Relaxed structures: CuGa3As2Te2

Biaxial strain was applied to CuGa3As2Te2 in the (110) plane. Positive strain is tensile. Indices refer to the conventional cell of the ordered crystal (P-4m2). The atoms and the rest of the lattice relaxed, so that the only stress is the imposed one.

CuGa3As2Te2 (P-4m2), relaxed in GAM (VASP):
{"group": "P-4m2", "cell": {"a": 4.246, "c": 12.169}, "sites": [["As", "2g", 0, 0.5, 0.3824], ["Cu", "1a", 0, 0, 0], ["Ga", "1d", 0, 0, 0.5], ["Ga", "2f", 0.5, 0.5, 0.2656], ["Te", "2g", 0, 0.5, 0.8718]]}

CuGa3As2Te2 (P-4m2), -0.5% biaxial strain in the (110) plane, relaxed in r2SCAN (our DFT code):
{"group": "C222", "cell": {"a": 5.797, "b": 5.854, "c": 11.708}, "sites": [["As", "4k", 0.25, 0.25, 0.6177], ["Cu", "2a", 0, 0, 0], ["Ga", "2d", 0, 0, 0.5], ["Ga", "4j", 0, 0.5, 0.2654], ["Te", "4k", 0.25, 0.25, 0.126]]}

CuGa3As2Te2 (P-4m2), -0.5% biaxial strain in the (110) plane, relaxed in PBEsol (our DFT code):
{"group": "C222", "cell": {"a": 5.785, "b": 5.844, "c": 11.632}, "sites": [["As", "4k", 0.25, 0.25, 0.6183], ["Cu", "2a", 0, 0, 0], ["Ga", "2d", 0, 0, 0.5], ["Ga", "4j", 0, 0.5, 0.2644], ["Te", "4k", 0.25, 0.25, 0.1238]]}

CuGa3As2Te2 (P-4m2), -0.5% biaxial strain in the (110) plane, relaxed in LDA (GPAW):
{"group": "C222", "cell": {"a": 5.739, "b": 5.799, "c": 11.518}, "sites": [["As", "4k", 0.25, 0.25, 0.619], ["Cu", "2a", 0, 0, 0], ["Ga", "2d", 0, 0, 0.5], ["Ga", "4j", 0, 0.5, 0.2629], ["Te", "4k", 0.25, 0.25, 0.1226]]}

CuGa3As2Te2 (P-4m2), -0.5% biaxial strain in the (110) plane, relaxed in HISS (our DFT code):
{"group": "C222", "cell": {"a": 5.76, "b": 5.818, "c": 11.742}, "sites": [["As", "4k", 0.25, 0.25, 0.6171], ["Cu", "2a", 0, 0, 0], ["Ga", "2d", 0, 0, 0.5], ["Ga", "4j", 0, 0.5, 0.2665], ["Te", "4k", 0.25, 0.25, 0.1295]]}

CuGa3As2Te2 (P-4m2), +0.5% biaxial strain in the (110) plane, relaxed in r2SCAN (our DFT code):
{"group": "C222", "cell": {"a": 5.797, "b": 5.855, "c": 11.825}, "sites": [["As", "4k", 0.25, 0.25, 0.3823], ["Cu", "2a", 0, 0, 0], ["Ga", "2d", 0, 0, 0.5], ["Ga", "4j", 0, 0.5, 0.2654], ["Te", "4k", 0.25, 0.25, 0.8737]]}

CuGa3As2Te2 (P-4m2), +0.5% biaxial strain in the (110) plane, relaxed in PBEsol (our DFT code):
{"group": "C222", "cell": {"a": 5.783, "b": 5.844, "c": 11.749}, "sites": [["As", "4k", 0.25, 0.25, 0.3816], ["Cu", "2a", 0, 0, 0], ["Ga", "2d", 0, 0, 0.5], ["Ga", "4j", 0, 0.5, 0.2643], ["Te", "4k", 0.25, 0.25, 0.876]]}

CuGa3As2Te2 (P-4m2), +0.5% biaxial strain in the (110) plane, relaxed in LDA (GPAW):
{"group": "C222", "cell": {"a": 5.739, "b": 5.797, "c": 11.634}, "sites": [["As", "4k", 0.25, 0.25, 0.381], ["Cu", "2a", 0, 0, 0], ["Ga", "2d", 0, 0, 0.5], ["Ga", "4j", 0, 0.5, 0.2629], ["Te", "4k", 0.25, 0.25, 0.8773]]}

CuGa3As2Te2 (P-4m2), +0.5% biaxial strain in the (110) plane, relaxed in HISS (our DFT code):
{"group": "C222", "cell": {"a": 5.762, "b": 5.818, "c": 11.86}, "sites": [["As", "4k", 0.25, 0.25, 0.383], ["Cu", "2a", 0, 0, 0], ["Ga", "2d", 0, 0, 0.5], ["Ga", "4j", 0, 0.5, 0.2667], ["Te", "4k", 0.25, 0.25, 0.87]]}

CuGa3As2Te2 (P-4m2), +1% biaxial strain in the (110) plane, relaxed in r2SCAN (our DFT code):
{"group": "C222", "cell": {"a": 5.769, "b": 5.884, "c": 11.884}, "sites": [["As", "4k", 0.25, 0.25, 0.3823], ["Cu", "2a", 0, 0, 0], ["Ga", "2d", 0, 0, 0.5], ["Ga", "4j", 0, 0.5, 0.2655], ["Te", "4k", 0.25, 0.25, 0.8735]]}

CuGa3As2Te2 (P-4m2), +1% biaxial strain in the (110) plane, relaxed in PBEsol (our DFT code):
{"group": "C222", "cell": {"a": 5.752, "b": 5.873, "c": 11.808}, "sites": [["As", "4k", 0.25, 0.25, 0.3816], ["Cu", "2a", 0, 0, 0], ["Ga", "2d", 0, 0, 0.5], ["Ga", "4j", 0, 0.5, 0.2643], ["Te", "4k", 0.25, 0.25, 0.8759]]}

CuGa3As2Te2 (P-4m2), +1% biaxial strain in the (110) plane, relaxed in LDA (GPAW):
{"group": "C222", "cell": {"a": 5.709, "b": 5.825, "c": 11.692}, "sites": [["As", "4k", 0.25, 0.25, 0.381], ["Cu", "2a", 0, 0, 0], ["Ga", "2d", 0, 0, 0.5], ["Ga", "4j", 0, 0.5, 0.2629], ["Te", "4k", 0.25, 0.25, 0.8772]]}

CuGa3As2Te2 (P-4m2), +1% biaxial strain in the (110) plane, relaxed in GAM (VASP):
{"group": "C222", "cell": {"a": 5.953, "b": 6.066, "c": 12.291}, "sites": [["As", "4k", 0.25, 0.25, 0.3825], ["Cu", "2a", 0, 0, 0], ["Ga", "2d", 0, 0, 0.5], ["Ga", "4j", 0, 0.5, 0.2657], ["Te", "4k", 0.25, 0.25, 0.8713]]}

CuGa3As2Te2 (P-4m2), +1% biaxial strain in the (110) plane, relaxed in HISS (our DFT code):
{"group": "C222", "cell": {"a": 5.735, "b": 5.847, "c": 11.919}, "sites": [["As", "4k", 0.25, 0.25, 0.3831], ["Cu", "2a", 0, 0, 0], ["Ga", "2d", 0, 0, 0.5], ["Ga", "4j", 0, 0.5, 0.2668], ["Te", "4k", 0.25, 0.25, 0.8697]]}

CuGa3As2Te2 (P-4m2), +1% biaxial strain in the (110) plane, other dimensions held, relaxed in r2SCAN (our DFT code):
{"group": "C222", "cell": {"a": 5.826, "b": 5.884, "c": 11.884}, "sites": [["As", "4k", 0.25, 0.25, 0.3823], ["Cu", "2a", 0, 0, 0], ["Ga", "2d", 0, 0, 0.5], ["Ga", "4j", 0, 0.5, 0.2654], ["Te", "4k", 0.25, 0.25, 0.8736]]}

CuGa3As2Te2 (P-4m2), +1% biaxial strain in the (110) plane, other dimensions held, relaxed in PBEsol (our DFT code):
{"group": "C222", "cell": {"a": 5.814, "b": 5.873, "c": 11.808}, "sites": [["As", "4k", 0.25, 0.25, 0.3816], ["Cu", "2a", 0, 0, 0], ["Ga", "2d", 0, 0, 0.5], ["Ga", "4j", 0, 0.5, 0.2642], ["Te", "4k", 0.25, 0.25, 0.8761]]}

CuGa3As2Te2 (P-4m2), +1% biaxial strain in the (110) plane, other dimensions held, relaxed in LDA (GPAW):
{"group": "C222", "cell": {"a": 5.768, "b": 5.825, "c": 11.692}, "sites": [["As", "4k", 0.25, 0.25, 0.3809], ["Cu", "2a", 0, 0, 0], ["Ga", "2d", 0, 0, 0.5], ["Ga", "4j", 0, 0.5, 0.2628], ["Te", "4k", 0.25, 0.25, 0.8773]]}

CuGa3As2Te2 (P-4m2), +1% biaxial strain in the (110) plane, other dimensions held, relaxed in HISS (our DFT code):
{"group": "C222", "cell": {"a": 5.789, "b": 5.847, "c": 11.919}, "sites": [["As", "4k", 0.25, 0.25, 0.3831], ["Cu", "2a", 0, 0, 0], ["Ga", "2d", 0, 0, 0.5], ["Ga", "4j", 0, 0.5, 0.2668], ["Te", "4k", 0.25, 0.25, 0.8696]]}
